Relaxed crystal structures

Rb2CrI2Cl2 (Cmce), relaxed in r2SCAN+rVV10:
{"group": "Cmce", "cell": {"a": 17.402, "b": 7.296, "c": 7.296}, "sites": [["Rb", "8d", 0.3732, 0, 0], ["Cr", "4a", 0, 0, 0], ["I", "8d", 0.1616, 0, 0], ["Cl", "8f", 0, 0.2323, 0.2323]]}

K2CrCl4 (Cmce), relaxed in r2SCAN+rVV10:
{"group": "Cmce", "cell": {"a": 15.19, "b": 7.003, "c": 7.003}, "sites": [["K", "8d", 0.3617, 0, 0], ["Cr", "4a", 0, 0, 0], ["Cl", "8d", 0.1602, 0, 0], ["Cl", "8f", 0, 0.241, 0.2409]]}

Rb2CrBr4 (Cmce), relaxed in r2SCAN+rVV10:
{"group": "Cmce", "cell": {"a": 16.552, "b": 7.482, "c": 7.481}, "sites": [["Rb", "8d", 0.361, 0, 0], ["Cr", "4a", 0, 0, 0], ["Br", "8d", 0.1567, 0, 0], ["Br", "8f", 0, 0.2409, 0.2409]]}

Rb2CrI4 (Cmce), relaxed in r2SCAN+rVV10:
{"group": "Cmce", "cell": {"a": 17.733, "b": 8.073, "c": 8.07}, "sites": [["Rb", "8d", 0.3626, 0, 0], ["Cr", "4a", 0, 0, 0], ["I", "8d", 0.1592, 0, 0], ["I", "8f", 0, 0.2432, 0.243]]}

Cs2CrI4 (Cmce), relaxed in r2SCAN+rVV10:
{"group": "Cmce", "cell": {"a": 18.398, "b": 8.17, "c": 8.17}, "sites": [["Cs", "8d", 0.36, 0, 0], ["Cr", "4a", 0, 0, 0], ["I", "8d", 0.1534, 0, 0], ["I", "8f", 0, 0.2401, 0.2401]]}

K2CrBr4 (Cmce), relaxed in r2SCAN+rVV10:
{"group": "Cmce", "cell": {"a": 15.974, "b": 7.418, "c": 7.419}, "sites": [["K", "8d", 0.363, 0, 0], ["Cr", "4a", 0, 0, 0], ["Br", "8d", 0.1619, 0, 0], ["Br", "8f", 0, 0.2424, 0.2424]]}

Tl2CrBr4 (Cmce), relaxed in r2SCAN+rVV10:
{"group": "Cmce", "cell": {"a": 16.08, "b": 7.384, "c": 7.384}, "sites": [["Tl", "8d", 0.3618, 0, 0], ["Cr", "4a", 0, 0, 0], ["Br", "8d", 0.1605, 0, 0], ["Br", "8f", 0, 0.2433, 0.2433]]}

Rb2CrBr2Cl2 (Cmce), relaxed in r2SCAN+rVV10:
{"group": "Cmce", "cell": {"a": 16.493, "b": 7.133, "c": 7.133}, "sites": [["Rb", "8d", 0.3644, 0, 0], ["Cr", "4a", 0, 0, 0], ["Br", "8d", 0.1578, 0, 0], ["Cl", "8f", 0, 0.2372, 0.2372]]}
